Relaxed structures: amorphous In67Ga17Al16 oxide

A learned potential made each cell by melting and quenching, and DFT then relaxed it at 0 K.

A cell of the glass, with its volume free (Al6Ga7In27O60), relaxed in r2SCAN+rVV10:
100
Lattice="10.8028 0 0 0 10.8028 0 0 0 10.8028" pbc="T T T"
O 5.292 4.853 0.06
O 3.175 6.685 0.131
O 1.01 2.343 0.278
Al 10.575 6.524 0.356
O 0.545 8.082 0.633
O 5.193 0.971 0.66
O 7.872 3.679 0.686
In 5.767 3.013 0.86
O 2.748 10.244 0.933
O 8.24 1.103 0.988
O 8.951 6.278 0.983
In 6.848 10.31 1.008
O 0.63 5.129 1.069
Ga 5.1 6.523 1.171
O 8.418 9.003 1.214
O 0.1 10.774 1.413
O 3.303 4.126 1.799
In 1.314 3.203 2.141
In 2.391 6.042 2.128
O 6.555 5.889 2.25
In 4.119 0.477 2.373
In 8.878 4.441 2.352
O 4.074 7.347 2.45
In 1.337 9.483 2.497
In 9.559 0.886 2.709
In 8.313 7.529 2.698
O 5.808 10.01 2.779
O 5.433 2.422 2.854
O 10.163 2.877 2.864
O 2.608 1.785 3.168
O 1.451 7.545 3.29
O 1.636 4.627 3.718
O 9.298 5.946 3.716
In 3.801 3.484 3.825
O 3.05 10.049 3.787
O 9.185 9.05 3.929
O 7.909 1.009 4.024
O 7.387 4.16 4.018
In 4.681 8.595 4.002
Al 6.282 5.779 4.077
O 6.652 7.63 4.141
O 0.26 10.738 4.082
Ga 6.772 2.423 4.204
O 4.58 5.296 4.398
In 7.461 9.831 4.683
In 1.988 0.764 5.007
Ga 1.76 7.233 5.084
Al 10.365 9.496 5.279
O 5.434 2.373 5.485
Ga 1.295 4.298 5.473
In 8.761 5.026 5.517
O 5.611 9.886 5.509
O 2.418 2.822 5.659
O 3.464 7.93 5.656
O 0.207 7.888 5.777
O 6.501 5.746 5.985
Ga 5.169 0.699 6.193
O 2.162 5.76 6.163
O 10.527 4.278 6.355
In 4.288 5.844 6.435
O 1.049 10.18 6.402
O 9.04 10.183 6.364
O 8.177 3.127 6.614
O 3.406 0.522 6.723
O 8.888 6.589 6.877
In 2.851 9.241 7.222
Al 7.231 6.563 7.384
Ga 9.788 2.981 7.505
O 0.513 1.948 7.639
O 6.259 0.78 7.663
O 4.469 3.944 7.707
In 2.701 2.538 7.751
In 6.464 3.302 7.773
In 10.608 7.255 7.818
O 6.737 8.172 7.843
In 10.64 0.003 7.991
In 7.779 9.99 8.135
O 4.595 6.78 8.288
O 1.733 7.881 8.329
O 7.13 5.243 8.552
O 2.09 4.251 8.81
O 9.621 8.919 8.779
O 4.045 9.332 9.022
Al 5.502 8.191 9.147
O 8.973 0.614 9.29
O 9.417 3.243 9.328
In 5.043 0.547 9.401
O 3.216 1.5 9.483
In 3.771 5.253 9.453
O 10.492 6.002 9.497
O 1.06 10.318 9.627
O 6.614 2.361 9.685
O 6.432 9.803 9.817
In 0.442 4.038 9.951
In 2.337 8.525 10.229
Al 8.335 2.107 10.278
In 7.394 5.588 10.53
O 6.076 7.357 10.632
Ga 1.891 0.796 10.659
In 9.92 9.702 10.731

A cell of the glass, with its volume free (Al7Ga6In27O60), relaxed in r2SCAN+rVV10:
100
Lattice="10.797 0 0 0 10.797 0 0 0 10.797" pbc="T T T"
Al 7.063 4.405 0.122
In 4.067 2.415 0.372
In 5.716 10.364 0.413
O 10.065 10.394 0.442
Al 7.657 7.557 0.548
O 1.703 9.167 0.454
O 2.144 1.2 0.849
O 0.361 5.893 0.944
O 3.22 6.596 0.876
O 5.783 3.499 1.038
In 10.727 8.18 1.084
O 4.26 9.087 1.128
O 8.201 1.804 1.259
O 10.622 2.785 1.42
O 8.001 4.924 1.639
O 4.65 0.955 1.741
O 2.803 3.662 1.739
O 6.386 7.192 1.871
O 8.642 8.463 1.862
In 2.859 10.366 2.08
In 8.978 10.77 2.245
Ga 1.457 2.325 2.283
O 6.891 10.474 2.285
In 6.396 1.928 2.487
In 4.16 7.476 2.471
In 9.086 3.42 2.846
Ga 0.425 5.842 2.794
Ga 6.776 5.522 2.941
O 0.22 7.626 3.048
Al 3.492 4.504 3.162
O 4.847 5.616 3.366
In 7.048 8.589 3.39
O 2.273 1.019 3.507
O 2.048 5.423 3.585
O 2.512 8.88 3.57
O 10.614 10.368 3.56
O 6.972 3.76 3.707
O 8.704 1.527 3.913
O 0.548 2.854 3.95
O 9.896 5.083 3.865
O 4.983 8.42 4.206
O 5.707 1.458 4.45
Ga 0.556 8.841 4.37
O 3.708 3.428 4.529
O 7.308 6.562 4.526
In 10.582 1.16 4.914
In 3.673 1.379 4.995
O 7.576 9.543 5.116
In 1.364 4.251 5.213
Al 3.278 8.939 5.201
In 5.86 3.393 5.452
In 7.298 0.737 5.599
In 9.289 6.197 5.594
In 5.307 6.827 5.558
O 9.951 8.193 5.551
O 1.511 9.474 5.898
O 3.3 7.336 5.986
O 3.936 10.391 5.979
O 0.471 5.814 6.18
Al 8.841 9.275 6.298
O 9.312 0.209 6.434
O 7.429 2.571 6.632
O 5.473 5.027 6.631
O 0.197 2.091 6.828
O 2.442 4.227 6.989
O 4.51 2.262 7.05
In 2.013 6.428 7.447
O 5.935 7.499 7.441
O 6.388 0.007 7.544
O 8.744 5.693 7.582
Al 1.418 9.65 7.644
Al 9.983 1.051 7.935
O 8.247 8.791 7.857
In 4.304 0.323 7.989
In 4.207 4.132 8.167
In 6.802 5.799 8.196
In 1.235 3.181 8.325
Ga 6.381 9.042 8.303
O 2.29 0.217 8.426
O 10.703 10.228 8.415
In 6.819 2.025 8.543
O 1.79 8.197 8.532
O 3.436 6.009 9.026
O 8.589 1.05 9.141
O 0.729 5.077 9.106
O 6.119 3.981 9.188
O 4.69 9.354 9.193
O 0.06 1.906 9.457
In 9.61 5.646 9.564
In 9.002 9.62 9.588
O 2.901 3.333 9.696
O 5.298 1.209 9.826
O 8.616 3.819 10.076
In 3.309 8.032 10.09
In 1.111 0.149 10.225
O 7.194 6.133 10.271
O 7.077 9.011 10.301
O 9.375 7.583 10.35
Ga 9.465 2.291 10.73
In 2.128 5.116 10.766

A cell of the glass, with its volume free (Al6Ga7In27O60), relaxed in r2SCAN+rVV10:
100
Lattice="10.817 0 0 0 10.817 0 0 0 10.817" pbc="T T T"
Al 6.304 0.674 0.119
In 7.824 6.352 0.246
O 0.412 0.647 0.27
In 9.547 1.869 0.587
In 5.682 8.425 0.626
O 2.607 2.989 0.669
O 10.306 4.004 0.838
O 1.596 6.567 0.879
Al 7.109 3.472 0.952
O 10.553 8.874 0.996
O 4.963 6.418 1.14
Al 10.736 7.114 1.082
O 2.822 0.059 1.415
O 5.428 3.404 1.424
O 7.644 8.089 1.365
In 4.081 1.829 1.587
In 1.436 4.385 1.581
O 5.926 0.638 1.835
O 7.666 5.02 1.805
O 9.082 0.17 1.96
O 8.395 2.786 2.199
In 3.233 7.261 2.168
In 0.727 10.534 2.161
Ga 8.618 9.226 2.385
Al 9.35 4.475 2.518
O 10.047 6.262 2.458
O 4.686 8.8 2.511
In 5.294 5.042 2.71
O 3.018 5.008 2.808
O 1.94 9.035 3.093
Ga 3.6 10.13 3.072
In 7.44 1.047 3.2
O 0.278 3.938 3.345
O 3.642 1.168 3.619
O 9.891 8.874 3.742
O 7.351 9.726 3.703
O 0.679 0.712 3.966
O 5.669 3.467 4.202
O 6.002 6.152 4.334
O 8.88 4.74 4.375
In 9.617 6.835 4.424
O 3.062 7.09 4.381
In 1.865 5.199 4.586
O 8.822 1.445 4.804
Ga 4.757 2.042 4.85
Ga 1.832 8.422 4.903
O 6.202 0.949 5.103
In 9.988 10.518 5.128
In 10.169 3.075 5.169
Ga 7.142 8.962 5.322
O 3.26 9.795 5.32
In 7.005 4.61 5.382
O 0.62 6.984 5.445
In 2.052 0.758 5.554
In 4.616 6.586 5.849
O 8.167 7.441 5.771
O 3.451 4.863 5.98
O 0.773 4.219 6.088
O 0.762 9.529 6.132
Al 7.543 1.27 6.182
O 3.643 1.865 6.309
O 5.639 8.538 6.282
O 8.145 10.301 6.385
O 0.216 1.426 6.464
O 7.875 3.033 6.503
Al 4.072 9.175 6.821
O 6.098 5.545 7.188
O 3.239 7.684 7.297
In 2.159 4.926 7.534
In 0.149 8.068 7.496
In 7.745 6.782 7.786
O 6.881 1.189 7.941
In 4.722 1.377 8.09
O 8.844 5.072 8.128
O 4.176 10.227 8.166
O 0.863 6.371 8.444
O 9.058 8.309 8.353
In 0.361 1.621 8.516
In 7.887 10.077 8.522
In 7.797 3.189 8.6
O 4.484 3.316 8.781
O 9.738 0.044 9.026
O 2.367 1.288 8.992
O 1.289 3.644 8.954
O 1.255 9.12 9.244
In 5.303 5.281 9.274
O 3.289 5.476 9.345
O 9.667 2.747 9.383
In 10.404 4.843 9.486
In 2.508 7.355 9.499
O 6.494 7.077 9.577
Ga 2.898 3.012 9.702
In 3.064 10.447 10.09
O 7.025 4.411 10.16
Ga 10.668 9.842 10.226
O 6.743 9.956 10.242
O 4.693 1.07 10.34
O 9.803 6.538 10.542
O 7.463 1.972 10.713
O 3.69 8.554 10.682

A cell of the glass, with its volume free (Al7Ga7In26O60), relaxed in r2SCAN+rVV10:
100
Lattice="10.885 0 0 0 10.885 0 0 0 10.885" pbc="T T T"
O 2.125 4.412 0.04
In 9.723 10.055 0.07
O 10.876 0.985 0.154
Ga 1.235 6.008 0.226
Ga 2.587 9.037 0.25
O 8.099 0.404 0.324
O 5.239 0.66 0.579
In 8.891 3.615 0.573
Ga 3.783 4.693 0.839
In 8.44 7.025 0.81
In 5.819 2.502 1.155
In 6.58 10.089 1.23
O 9.787 8.543 1.413
O 10.774 3.368 1.61
Ga 5.239 6.884 1.601
Al 0.205 1.681 1.778
O 9.196 5.324 1.833
O 3.484 6.228 1.842
O 1.99 9.335 1.91
O 0.803 6.358 1.978
O 5.151 8.724 1.977
O 6.894 6.332 2.062
O 7.543 3.029 2.236
O 4.365 3.574 2.256
O 1.728 1.208 2.47
Ga 0.002 4.856 2.735
In 0.309 8.282 2.935
O 9.933 1.221 3.048
Al 2.486 10.523 3.147
O 7.275 10.61 3.185
In 7.749 5.012 3.437
O 3.953 0.632 3.493
In 3.022 2.56 3.505
Al 4.878 8.489 3.685
O 1.695 4.281 3.774
In 2.909 6.048 3.88
O 4.944 6.772 3.85
In 7.907 1.603 4
O 9.49 8.082 4.223
O 3.39 9.196 4.21
O 1.004 10.166 4.226
O 9.996 5.06 4.391
Al 10.808 0.657 4.471
O 1.351 7.339 4.545
In 7.993 9.402 4.783
O 7.325 3.477 4.914
O 5.899 8.927 5.059
O 0.954 1.856 5.254
O 7.476 6.062 5.274
In 4.808 10.82 5.268
O 9.347 0.24 5.378
O 3.738 2.633 5.462
O 6.457 1.062 5.618
In 0.505 3.902 5.627
O 3.732 5.829 5.848
In 10.246 6.9 5.759
In 2.032 8.936 5.857
In 5.661 6.77 5.95
In 5.593 2.805 6.381
Ga 8.126 4.603 6.366
O 9.552 3.385 6.56
O 0.913 5.665 6.693
O 3.247 10.519 6.655
In 2.437 1.535 6.806
O 0.146 8.713 6.834
O 8.085 9.061 6.829
Al 2.577 5.953 7.141
O 9.076 6.007 7.359
In 9.657 10.35 7.36
O 6.572 4.305 7.471
O 2.533 7.7 7.632
O 1.481 3.188 7.688
O 4.334 2.057 8.019
O 5.805 7.387 7.981
O 0.615 0.619 8.082
In 10.367 2.472 8.2
O 8.874 1.082 8.506
O 3.489 5.312 8.496
In 7.246 8.8 8.699
In 0.659 8.11 8.796
O 6.453 10.824 8.941
Ga 9.532 5.464 9.023
O 9.509 9.084 9.139
In 2.971 3.393 9.209
In 4.093 7.322 9.199
In 4.495 0.432 9.467
In 6.208 4.732 9.478
Al 7.585 1.109 9.663
O 10.05 3.825 9.69
Al 1.161 0.533 9.776
O 2.648 1.365 9.946
O 10.733 6.533 9.931
O 4.038 9.323 10.039
O 8.022 5.578 10.141
O 1.141 9.703 10.102
O 7.253 2.788 10.25
O 2.279 7.356 10.395
O 4.734 3.577 10.488
O 5.097 6.163 10.715
O 7.243 8.521 10.805

A cell of the glass, with its volume free (Al6Ga7In27O60), relaxed in r2SCAN+rVV10:
100
Lattice="10.9227 0 0 0 10.9227 0 0 0 10.9227" pbc="T T T"
Ga 9.771 5.759 0.428
O 6.089 9.684 0.418
O 4.106 6.085 0.58
O 8.85 9.144 0.564
O 0.601 10.753 0.595
In 4.473 8.246 0.745
O 3.437 0.19 1.146
O 8.99 1.087 1.145
O 0.46 2.923 1.136
In 8.205 2.992 1.089
In 4.904 1.784 1.405
O 10.504 6.855 1.682
O 9.19 4.699 1.921
Al 3.567 5.042 1.881
O 3.6 3.277 2.032
O 6.428 3.169 2.092
In 0.112 1.115 2.164
O 1.877 5.457 2.155
In 8.204 9.995 2.287
O 3.457 8.267 2.506
In 0.384 4.208 2.889
In 1.484 7.301 2.875
Al 9.284 6.432 3.002
In 2.85 10.329 3.037
O 4.517 0.965 3.328
O 4.501 5.603 3.275
O 7.196 0.518 3.387
O 6.237 8.921 3.424
O 1.106 9.204 3.391
O 9.794 0.056 3.497
O 9.158 8.241 3.459
O 1.83 1.192 3.59
O 7.62 6.161 3.599
Ga 3.418 2.464 3.74
In 6.292 4.552 3.702
O 10.343 2.626 3.907
Ga 5.684 10.629 4.13
O 10.398 5.675 4.204
In 4.584 7.68 4.317
O 2.131 3.704 4.406
In 8.64 1.523 4.519
In 10.452 9.48 4.699
In 7.584 7.95 4.842
O 3.975 9.746 4.768
O 4.867 3.213 4.926
O 2.627 6.861 4.928
O 7.59 3.441 5.041
In 1.015 2.17 5.391
In 3.62 4.959 5.388
O 5.453 6.078 5.586
O 5.837 0.513 5.844
In 9.195 4.817 5.78
O 8.738 9.445 5.958
Ga 6.252 2.402 6.126
O 6.051 8.641 6.236
O 8.459 6.663 6.375
O 0.469 8.834 6.386
O 10.747 0.844 6.477
O 2.681 1.449 6.595
O 8.003 1.385 6.56
O 10.899 3.663 6.585
In 4.043 10.793 6.639
In 2.027 7.511 6.805
O 2.786 4.486 7.232
In 7.272 10.239 7.242
In 6.41 6.866 7.331
In 9.747 8.051 7.544
O 2.772 9.407 7.514
In 9.523 2.238 7.692
O 8.608 4.132 7.727
O 0.433 6.45 7.734
O 5.45 2.452 7.781
Ga 0.997 4.71 7.773
In 1.01 10.641 7.785
O 3.732 7.011 8.01
O 7.798 8.3 8.337
In 3.101 2.616 8.372
O 5.181 10.223 8.508
O 6.377 5.286 8.651
Ga 4.029 8.713 8.819
O 10.515 9.57 8.854
O 7.717 0.018 9.228
O 2.282 0.765 9.182
O 1.395 3.643 9.235
Al 8.069 4.804 9.271
Al 5.847 2.908 9.434
O 10.308 1.708 9.497
In 4.448 5.681 9.501
O 4.281 3.644 9.831
O 5.425 7.668 9.793
Al 6.114 10.799 9.946
O 7.372 3.419 10.138
O 9.894 4.383 10.139
Al 0.162 3.073 10.329
O 8.309 6.282 10.335
In 7.439 8.18 10.35
O 2.986 8.981 10.344
In 9.648 10.766 10.349
O 5.605 1.449 10.442
Ga 2.265 10.687 10.732

A cell of the glass, with its volume free (Al6Ga7In27O60), relaxed in r2SCAN+rVV10:
100
Lattice="10.6537 0 0 0 10.6537 0 0 0 10.6537" pbc="T T T"
O 3.711 3.199 0.026
O 7.004 7.333 0.023
In 8.309 0.31 0.06
O 8.823 4.765 0.067
In 3.982 10.006 0.086
O 2.391 0.572 0.65
O 2.461 8.357 0.732
O 6.286 4.234 0.752
O 8.506 2.321 0.906
In 9.838 6.573 0.882
In 0.961 9.775 1.115
O 5.084 1.037 1.28
O 3.613 5.931 1.528
O 1.565 3.398 1.598
O 5.149 8.941 1.587
Al 7.933 4.225 1.693
O 7.691 10.001 1.729
In 10.401 2.406 1.809
In 3.281 2.046 1.865
O 10.189 8.448 2.025
Ga 5.103 4.927 2.113
In 6.968 7.766 2.065
O 8.325 6.075 2.232
O 0.564 6.054 2.348
O 0.165 0.544 2.531
In 3.812 8.012 2.872
In 5.982 10.582 2.913
O 9.154 3.659 2.956
In 2.138 4.856 3.067
O 3.993 3.812 3.15
O 6.756 4.179 3.245
O 5.574 6.473 3.167
O 1.987 9.225 3.214
Ga 0.908 7.706 3.292
In 9.158 9.921 3.286
O 2.881 1.566 3.84
O 7.442 8.783 3.904
O 6.076 1.667 4.002
In 9.647 5.47 3.951
O 2.584 6.738 4.044
Ga 7.684 2.703 4.134
O 8.666 1.124 4.173
O 4.758 9.523 4.263
In 1.415 0.318 4.413
O 0.697 4.349 4.596
Ga 6.201 5.417 4.722
O 10.433 7.296 4.659
In 4.412 2.516 4.893
O 10.425 9.899 4.989
O 7.926 6.093 5.195
O 5.667 3.925 5.816
In 7.043 8.099 5.833
O 8.244 3.352 5.858
O 5.363 6.729 5.884
Al 4.459 9.915 5.933
In 3.264 6.709 6.02
O 0.689 1.476 6.097
Ga 10.332 8.416 6.139
In 9.134 0.869 6.167
O 2.93 4.611 6.344
O 3.086 8.856 6.269
O 4.014 0.938 6.352
In 1.108 3.455 6.438
O 8.656 9.182 6.697
O 7.015 1.252 6.831
Al 6.708 3.002 7.002
In 8.721 5.302 6.973
O 5.803 9.46 7.066
O 10.166 6.829 7.22
O 0.501 9.255 7.697
O 10.508 4.418 7.932
O 2.166 6.949 7.912
Ga 2.369 8.868 7.984
Al 3.727 1.34 8.072
O 9.502 1.41 8.121
O 5.126 2.791 8.126
O 7.565 6.93 8.064
Al 6.562 0.263 8.209
In 3.801 4.387 8.211
O 2.422 2.633 8.314
O 7.535 4.07 8.263
Al 0.655 6.05 8.452
O 2.551 0.003 8.576
In 0.642 0.684 8.682
In 9.242 8.488 8.71
In 5.953 8.061 8.859
O 4.97 0.472 9.112
O 4.892 5.874 9.174
O 3.967 8.459 9.235
O 7.435 9.647 9.179
O 7.262 1.589 9.442
In 9.115 3.045 9.402
O 1.891 5.114 9.578
In 6.956 5.485 9.742
O 10.507 7.083 9.719
O 0.328 2.334 10.206
Ga 1.889 3.341 10.232
O 10.151 10.083 10.167
In 5.592 2.362 10.34
In 3.171 6.706 10.31
